Relaxed structures from a DFT study of the reaction Ni(CO)4* → Ni(CO)3* + CO* on Al/Ni-terminated NiAl(110) precovered with 3.2 CH3 per nm²

They can include metastable forms and reference structures, such as a clean host or a free molecule. Learned potentials proposed many of the starting structures, and made any amorphous part.

A slab (Al32C3H9Ni32), relaxed in rev-vdW-DF2 with the first 32 atoms held:
76
Lattice="9.9787 0 0 -3.3262 9.408 0 0 0 22.5" pbc="T T F"
Ni 0 0 6
Al 2.495 0 6
Ni 4.989 0 6
Al 7.484 0 6
Al -0.832 2.352 6
Ni 1.663 2.352 6
Al 4.158 2.352 6
Ni 6.652 2.352 6
Ni -1.663 4.704 6
Al 0.832 4.704 6
Ni 3.326 4.704 6
Al 5.821 4.704 6
Al -2.495 7.056 6
Ni 0 7.056 6
Al 2.495 7.056 6
Ni 4.989 7.056 6
Al 0.832 1.176 8.037
Ni 3.326 1.176 8.037
Al 5.821 1.176 8.037
Ni 8.316 1.176 8.037
Ni 0 3.528 8.037
Al 2.495 3.528 8.037
Ni 4.989 3.528 8.037
Al 7.484 3.528 8.037
Al -0.832 5.88 8.037
Ni 1.663 5.88 8.037
Al 4.158 5.88 8.037
Ni 6.653 5.88 8.037
Ni -1.663 8.232 8.037
Al 0.832 8.232 8.037
Ni 3.326 8.232 8.037
Al 5.821 8.232 8.037
Al -0.826 2.338 10.019
Ni 1.691 2.329 10.027
Ni 6.662 2.351 10.027
Al 0.843 4.696 10.041
Ni 3.357 4.686 10.028
Al 5.833 4.683 10.031
Ni 5.017 7.031 10.05
Al 2.509 7.055 10.019
Ni -3.294 9.39 10.05
Al -0.808 9.404 10.031
Ni 1.667 9.399 10.026
Al 4.179 9.393 10.023
Al 4.168 2.345 10.098
Ni -1.649 4.719 10.117
Ni -0.009 7.037 10.117
Al -2.477 7.043 10.165
Ni -0.006 3.508 11.921
Ni 1.68 5.892 11.921
Ni 8.302 1.147 11.953
Ni 3.299 1.167 12.046
Ni 4.989 3.557 12.046
Ni 6.518 5.774 12.043
Ni 3.349 8.255 11.953
Ni -1.608 8.394 12.043
Al 0.761 1.243 12.094
Al 5.837 1.165 12.091
Al 2.482 3.537 12.134
Al 7.516 3.462 12.101
Al 4.071 5.925 12.094
Al 0.905 8.224 12.101
Al 5.84 8.219 12.141
Al -0.829 5.879 12.34
C 6.324 4.336 13.71
C -0.317 9.056 13.71
H 3.087 0.696 14.077
H 5.361 3.914 14.076
H 6.37 5.385 14.082
H -1.29 8.662 14.082
H 7.11 3.796 14.277
H 0.455 8.493 14.275
C -0.711 5.794 14.37
H -0.757 4.745 14.703
H 0.261 6.189 14.706
H -1.516 6.36 14.866
